Relaxed structures: Y9Al3N2

One point defect at a time was put into Y9Al3N2: Al-on-N antisite; Al vacancy (site 2 of 2); N interstitial. The perfect cell has 28 atoms. Its lattice was held, and the atoms relaxed.

Y9Al3N2 (P-3m1), relaxed in r2SCAN:
{"group": "P-3m1", "cell": {"a": 6.768, "c": 8.307}, "sites": [["Al", "1a", 0, 0, 0], ["Al", "2d", "1/3", "2/3", 0.3344], ["N", "2d", "1/3", "2/3", 0.835], ["Y", "3e", 0, 0.5, 0], ["Y", "6i", 0.17, 0.34, 0.6709]]}

Y9Al3N2 (P-3m1), relaxed in PBEsol:
{"group": "P-3m1", "cell": {"a": 6.696, "c": 8.211}, "sites": [["Al", "1a", 0, 0, 0], ["Al", "2d", "1/3", "2/3", 0.6663], ["N", "2d", "1/3", "2/3", 0.1664], ["Y", "3e", 0, 0.5, 0], ["Y", "6i", 0.1698, 0.3397, 0.3295]]}

A neutral Al-on-N antisite in Y9Al3N2 (P-3m1), 28-atom cell, relaxed in r2SCAN:
28
Lattice="6.7683 0 0 -3.3841 5.8615 0 0 0 16.6137" pbc="T T T"
Al 0 3.908 1.424
Al 3.384 1.954 2.841
Y 0 1.86 2.984
Y -1.773 4.931 2.984
Y 1.773 4.931 2.984
Y 1.723 0.995 5.689
Y 5.045 0.995 5.689
Al 0 3.908 5.654
Y 3.384 3.872 5.689
N 3.384 1.954 6.995
Y -1.69 2.932 8.349
Y 1.69 2.932 8.349
Y 0 5.859 8.349
Al 0 0 8.352
N 0 3.908 9.697
Y 0 1.989 11.014
Al 3.384 1.954 11.036
Y -1.662 4.867 11.014
Y 1.662 4.867 11.014
Y 1.714 0.99 13.741
Y 5.054 0.99 13.741
Al 0 3.908 13.741
Y 3.384 3.882 13.741
N 3.384 1.954 14.975
Y 3.384 0.099 16.411
Y 1.778 2.881 16.411
Y 4.99 2.881 16.411
Al 0 0 16.541

A neutral Al-on-N antisite in Y9Al3N2 (P-3m1), 28-atom cell, relaxed in PBEsol:
28
Lattice="6.696 0 0 -3.348 5.7989 0 0 0 16.4217" pbc="T T T"
Al 0 3.866 1.421
Al 3.348 1.933 2.791
Y 0 1.825 2.962
Y -1.768 4.887 2.962
Y 1.768 4.887 2.962
Y 1.703 0.983 5.621
Y 4.993 0.983 5.621
Y 3.348 3.832 5.621
Al 0 3.866 5.583
N 3.348 1.933 6.907
Al 0 0 8.255
Y -1.672 2.9 8.251
Y 1.672 2.9 8.251
Y 0 5.797 8.251
N 0 3.866 9.593
Al 3.348 1.933 10.907
Y 0 1.964 10.889
Y -1.647 4.817 10.889
Y 1.647 4.817 10.889
Y 1.691 0.976 13.574
Y 5.005 0.976 13.574
Y 3.348 3.846 13.574
Al 0 3.866 13.591
N 3.348 1.933 14.799
Y 3.348 0.103 16.214
Y 1.763 2.848 16.214
Y 4.933 2.848 16.214
Al 0 0 16.367

A neutral Al vacancy (site 2 of 2) in Y9Al3N2 (P-3m1), 28-atom cell, relaxed in r2SCAN:
27
Lattice="6.7683 0 0 -3.3841 5.8615 0 0 0 16.6137" pbc="T T T"
Al 6.753 0.004 0.026
N -0.015 3.912 1.358
Y 0.244 1.974 2.702
Y -1.823 4.657 2.702
Y 1.534 5.105 2.702
Al 3.369 1.958 2.839
Y 2.15 0.343 5.605
Y 5.377 1.71 5.605
Y 2.58 3.821 5.605
N 3.369 1.958 6.918
Al 6.753 0.004 8.312
Y 3.691 0.041 8.381
Y 1.547 2.638 8.381
Y 4.868 3.196 8.381
N -0.015 3.912 9.704
Y -0.201 2 11.065
Al 3.369 1.958 11.102
Y 1.734 4.707 11.065
Y -1.578 5.029 11.065
Al -0.015 3.912 13.847
Y 4.96 0.887 13.887
Y 1.646 1.116 13.887
Y 3.501 3.872 13.887
N 3.369 1.958 15.251
Y 3.22 0.007 16.605
Y 5.134 2.805 16.605
Y 1.753 3.063 16.605

A neutral Al vacancy (site 2 of 2) in Y9Al3N2 (P-3m1), 28-atom cell, relaxed in PBEsol:
27
Lattice="6.696 0 0 -3.348 5.7989 0 0 0 16.4217" pbc="T T T"
Al 6.681 0.004 0.027
N -0.015 3.87 1.364
Y 0.221 1.95 2.67
Y -1.796 4.627 2.67
Y 1.53 5.035 2.67
Al 3.333 1.937 2.805
Y 2.097 0.373 5.543
Y 5.306 1.649 5.543
Y 2.596 3.79 5.543
N 3.333 1.937 6.825
Al 6.681 0.004 8.191
Y 3.619 0.042 8.29
Y 1.548 2.637 8.29
Y 4.832 3.133 8.29
N -0.015 3.87 9.592
Y -0.169 1.976 10.942
Y 1.702 4.684 10.942
Y -1.579 4.951 10.942
Al 3.333 1.937 10.969
Y 4.922 0.897 13.725
Y 1.637 1.081 13.725
Y 3.439 3.834 13.725
Al -0.015 3.87 13.689
N 3.333 1.937 15.06
Y 3.209 0.007 16.413
Y 5.067 2.795 16.413
Y 1.723 3.01 16.413

A neutral N interstitial in Y9Al3N2 (P-3m1), 28-atom cell, relaxed in r2SCAN:
{"group": "P-3m1", "cell": {"a": 6.768, "c": 16.614}, "sites": [["Al", "2c", 0, 0, 0.2499], ["Al", "2d", "1/3", "2/3", 0.083], ["Al", "2d", "1/3", "2/3", 0.5832], ["N", "1a", 0, 0, 0], ["N", "2d", "1/3", "2/3", 0.3319], ["N", "2d", "1/3", "2/3", 0.8339], ["Y", "6i", 0.0002, 0.5001, 0.2486], ["Y", "6i", 0.1668, 0.3335, 0.9171], ["Y", "6i", 0.17, 0.34, 0.414]]}

A neutral N interstitial in Y9Al3N2 (P-3m1), 28-atom cell, relaxed in PBEsol:
{"group": "P-3m1", "cell": {"a": 6.696, "c": 16.422}, "sites": [["Al", "2c", 0, 0, 0.25], ["Al", "2d", "1/3", "2/3", 0.0832], ["Al", "2d", "1/3", "2/3", 0.5834], ["N", "1a", 0, 0, 0], ["N", "2d", "1/3", "2/3", 0.3329], ["N", "2d", "1/3", "2/3", 0.8337], ["Y", "6i", 0.0001, 0.5001, 0.249], ["Y", "6i", 0.1668, 0.3335, 0.917], ["Y", "6i", 0.1698, 0.3396, 0.4143]]}
